Relaxed structures from a DFT study of the reaction Zr* + TiCl4(g) → [1 Ti in Zr's place]* + ZrCl4(g) at a top Zr atom (originally bonded to 6 O) on bare monoclinic ZrO2(-111)

They can include metastable forms and reference structures, such as a clean host or a free molecule. Learned potentials proposed many of the starting structures, and made any amorphous part.

A slab (O72TiZr35), relaxed in r2SCAN+rVV10 with the first 36 atoms held:
108
Lattice="11.9703 0 0 -4.9808 11.1149 0 0 0 27.5" pbc="T T F"
O 8.003 3.232 6
O 2.352 6.937 6
O -3.298 10.642 6
O 10.682 0.442 6.446
O 5.031 4.147 6.446
O -0.619 7.852 6.446
O 4.436 0.532 6.537
O -1.214 4.237 6.537
O 5.106 7.942 6.537
O 8.232 0.659 6.926
Zr 9.528 2.347 6.899
O 2.582 4.364 6.926
Zr 3.877 6.052 6.899
O -3.069 8.069 6.926
Zr -1.773 9.757 6.899
O 1.8 2.027 7.142
O 8.12 5.732 7.142
O 2.47 9.437 7.142
Zr 3.832 2.599 7.155
Zr -1.819 6.304 7.155
Zr 4.501 10.009 7.155
Zr 6.307 0.128 7.431
Zr 0.589 0.353 7.428
Zr 0.657 3.833 7.431
Zr 6.909 4.058 7.428
Zr 6.976 7.538 7.431
Zr 1.258 7.763 7.428
O 5.876 2.143 7.948
O 0.226 5.848 7.948
O 6.546 9.553 7.948
O -0.562 2.257 8.149
O 5.758 5.962 8.149
O 0.108 9.667 8.149
O 8.593 3.098 8.498
O 2.943 6.803 8.498
O -2.708 10.508 8.498
O 3.769 2.944 9.142
O -1.878 6.659 9.137
O 4.44 10.355 9.136
O 6.685 0.214 9.513
O 1.047 3.916 9.509
O 7.364 7.618 9.515
O 0.248 0.307 9.732
O 6.565 4.006 9.743
O 0.903 7.712 9.723
Zr -0.11 5.777 10.047
Zr 5.552 2.069 10.054
Zr 6.202 9.48 10.056
O 4.251 0.476 10.228
O -1.399 4.181 10.195
O 4.926 7.877 10.209
Zr -0.288 2.292 10.273
Zr 6.049 5.989 10.296
Zr 0.387 9.696 10.287
Zr 8.626 3.595 10.538
Zr 2.968 7.319 10.505
Zr -2.686 11.014 10.517
O 9.747 1.714 10.591
O 4.095 5.422 10.601
O -1.579 9.14 10.585
Zr 8.444 0.12 10.758
Zr 2.802 3.837 10.755
Zr -2.855 7.539 10.757
O 1.749 1.893 11.111
O 8.115 5.579 11.091
O 2.434 9.29 11.055
O 7.31 1.981 11.301
O 1.66 5.695 11.28
O -4.012 9.392 11.302
O 4.56 2.945 11.666
O -1.073 6.692 11.651
O 5.228 10.358 11.667
O -0.276 2.851 12.297
O 6.082 6.492 12.315
O 0.378 10.141 12.323
O 3.257 7.344 12.646
O 8.973 3.601 12.697
O -2.418 11.066 12.66
O 8.06 0.01 12.821
O 2.457 3.765 12.859
O -3.187 7.465 12.857
Zr 1.396 1.844 13.345
Zr 7.721 2.04 13.41
Zr 7.788 5.511 13.385
Zr 2.079 5.787 13.359
Zr 2.088 9.236 13.393
Zr -3.631 9.481 13.382
Zr 4.515 3.287 13.646
Zr -1.153 7.017 13.637
O 0.209 0.198 13.676
O 6.561 3.855 13.665
O 0.092 5.202 13.695
Zr 5.133 10.716 13.673
Ti -1.031 3.699 13.757
O 0.909 7.53 13.759
O 5.732 1.526 13.868
Zr 5.172 7.251 13.916
O 6.439 8.947 13.92
Zr -0.529 10.959 13.908
O 9.459 1.481 14.317
O 3.925 5.364 14.264
O -2.281 5.455 14.324
O -1.763 9.079 14.274
O 3.253 1.768 14.356
O 3.963 9.141 14.362
O 0.145 2.792 14.728
O 6.691 6.358 14.806
O 0.993 10.078 14.809
